Relaxed crystal structures

MgBe2N2 (P-3m1), relaxed in r2SCANh:
{"group": "P-3m1", "cell": {"a": 2.933, "c": 5.048}, "sites": [["Mg", "1a", 0, 0, 0], ["Be", "2d", "1/3", "2/3", 0.628], ["N", "2d", "1/3", "2/3", 0.2772]]}

MgBe4CN2 (R-3m), relaxed in r2SCAN:
{"group": "R-3m", "cell": {"a": 2.982, "c": 22.66}, "sites": [["Mg", "3a", 0, 0, 0], ["C", "3b", 0, 0, 0.5], ["N", "6c", 0, 0, 0.2717], ["Be", "6c", 0, 0, 0.4163], ["Be", "6c", 0, 0, 0.1941]]}

MgBe5P4 (P2/m), relaxed in r2SCAN:
{"group": "P2/m", "cell": {"a": 6.296, "b": 3.608, "c": 12.296, "beta": 99.6}, "sites": [["Mg", "1f", 0, 0.5, 0.5], ["Mg", "1g", 0.5, 0, 0.5], ["P", "2n", 0.1944, 0.5, 0.1232], ["P", "2m", 0.7072, 0, 0.1242], ["P", "2m", 0.1247, 0, 0.3663], ["P", "2n", 0.62, 0.5, 0.3592], ["Be", "2n", 0.8361, 0.5, 0.0547], ["Be", "2m", 0.0572, 0, 0.1823], ["Be", "2n", 0.5439, 0.5, 0.1758], ["Be", "2n", 0.2703, 0.5, 0.3103], ["Be", "2m", 0.7733, 0, 0.3057]]}

MgBe4SiP2 (R-3m), relaxed in r2SCAN:
{"group": "R-3m", "cell": {"a": 3.68, "c": 27.734}, "sites": [["Mg", "3a", 0, 0, 0], ["Si", "3b", 0, 0, 0.5], ["P", "6c", 0, 0, 0.2739], ["Be", "6c", 0, 0, 0.4166], ["Be", "6c", 0, 0, 0.1945]]}

MgBe5P4 (P21/c), relaxed in r2SCAN:
{"group": "P2_1/a", "cell": {"a": 6.265, "b": 7.257, "c": 12.31, "beta": 99.86}, "sites": [["Mg", "4e", 0.2482, 0.3731, 0.4995], ["P", "4e", 0.9676, 0.1202, 0.1217], ["P", "4e", 0.9619, 0.6301, 0.125], ["P", "4e", 0.8706, 0.3764, 0.36], ["P", "4e", 0.8695, 0.8783, 0.3657], ["Be", "4e", 0.1151, 0.8672, 0.0567], ["Be", "4e", 0.8163, 0.373, 0.1756], ["Be", "4e", 0.8196, 0.8774, 0.1832], ["Be", "4e", 0.0193, 0.1254, 0.3095], ["Be", "4e", 0.0165, 0.6304, 0.3064]]}

MgBe5P4 (P-4m2), relaxed in r2SCAN:
{"group": "P-4m2", "cell": {"a": 7.456, "c": 10.484}, "sites": [["Mg", "4j", 0.2409, 0, 0.6393], ["Be", "4j", 0.2414, 0, 0.1068], ["Be", "4j", 0.2835, 0, 0.3794], ["Be", "4k", 0.2659, 0.5, 0.3745], ["Be", "4k", 0.2446, 0.5, 0.1177], ["Be", "4k", 0.2569, 0.5, 0.8682], ["P", "2e", 0, 0, 0.218], ["P", "2f", 0.5, 0.5, 0.2471], ["P", "2g", 0, 0.5, 0.7626], ["P", "2g", 0, 0.5, 0.2337], ["P", "4h", 0.2585, 0.2585, 0], ["P", "4i", 0.261, 0.261, 0.5]]}
